Relaxed surfaces of LiTeBO5 (P21/c)

Miller indices refer to the conventional cell with roughly a = 6.5 Å, b = 7.8 Å, c = 7.0 Å, beta = 117.7°. A slab's termination, or an adsorbate's site, needn't be the most stable one. Unless it was free, the lattice is the bulk crystal's, which may come from another functional.

A (110) slab (12 B, 12 Li, 60 O and 12 Te atoms), relaxed in r2SCAN:
96
Lattice="6.9939 0 0 3.0345 9.6186 0 0 0 26.9808" pbc="T T F"
O 4.549 0.04 7.181
O 5.981 4.939 7.156
Li 4.596 1.855 7.338
O 1.593 3.031 7.41
Li 5.137 6.599 7.35
O 3.252 7.762 7.469
O 2.594 5.528 7.573
O 1.06 0.761 7.665
B 0.667 2.069 7.788
B 2.257 6.842 7.791
O 6.397 2.402 8.21
O 4.059 3.44 8.333
O 8.057 7.174 8.346
O 5.584 8.279 8.323
Te 2.34 4.075 8.825
Te 5.827 4.221 8.808
Te 7.358 8.947 8.825
Te 3.872 8.927 8.901
O 7.611 4.718 9.374
O 5.089 5.859 9.44
O 9.147 9.555 9.395
O 3.785 1.009 9.618
O 1.988 2.616 10.01
O 3.543 7.515 10.146
O 2.904 5.18 10.287
O 1.596 0.248 10.363
B 2.604 1.315 10.407
B 4.036 6.126 10.383
O 5.541 3.411 10.545
Li 7.978 6.286 10.468
O 7.092 8.075 10.533
Li 5.554 1.418 10.571
O 2.97 1.582 11.818
O 4.544 6.235 11.773
Li 4.56 8.216 11.774
Li 1.942 3.264 11.938
B 6.044 3.495 11.948
O 7.193 4.422 12.044
B 7.5 8.308 11.953
O 8.529 9.344 11.981
O 6.515 2.091 12.194
O 8.05 6.967 12.324
O 6.326 8.646 12.782
O 4.992 3.788 12.919
O 0.989 0.022 13.01
O 2.502 4.848 12.985
Te 2.74 0.721 13.505
Te 6.237 0.658 13.454
Te 4.254 5.446 13.476
Te 7.75 5.509 13.527
O 4.492 1.319 13.996
O 6.005 6.144 13.971
O 2.002 2.379 14.062
O 3.703 7.139 14.198
O 8.973 8.817 14.656
O 7.472 4.076 14.786
O 6.795 1.744 14.937
B 0.95 2.671 15.032
Li 5.052 2.903 15.043
O 8.493 6.441 15
B 2.528 7.477 15.028
O 4.024 4.585 15.163
Li 5.469 7.569 15.207
O 5.484 9.55 15.208
O 1.452 2.755 16.436
Li 8.434 4.748 16.409
O 2.937 7.71 16.448
Li 9.044 9.498 16.513
B 2.958 0.04 16.598
B 4.39 4.851 16.574
O 5.398 5.918 16.618
O 4.09 0.986 16.694
O 6.486 8.27 16.834
O 5.006 3.551 16.97
O 3.209 5.158 17.363
O 1.905 0.308 17.541
O 6.377 1.448 17.607
O 7.875 6.23 17.586
Te 6.157 6.858 18.08
Te 1.167 1.945 18.172
Te 4.654 2.091 18.156
Te 2.671 6.837 18.156
O 2.935 2.726 18.648
O 8.965 8.611 18.635
O 4.445 7.506 18.658
O 7.59 3.764 18.771
B 6.327 4.097 19.193
B 7.772 8.943 19.19
O 5.934 5.405 19.316
O 4.4 0.638 19.407
O 6.777 8.023 19.512
O 5.401 3.136 19.571
Li 2.398 4.311 19.643
Li 4.892 9.186 19.63
O 1.013 1.228 19.825
O 2.445 6.126 19.8
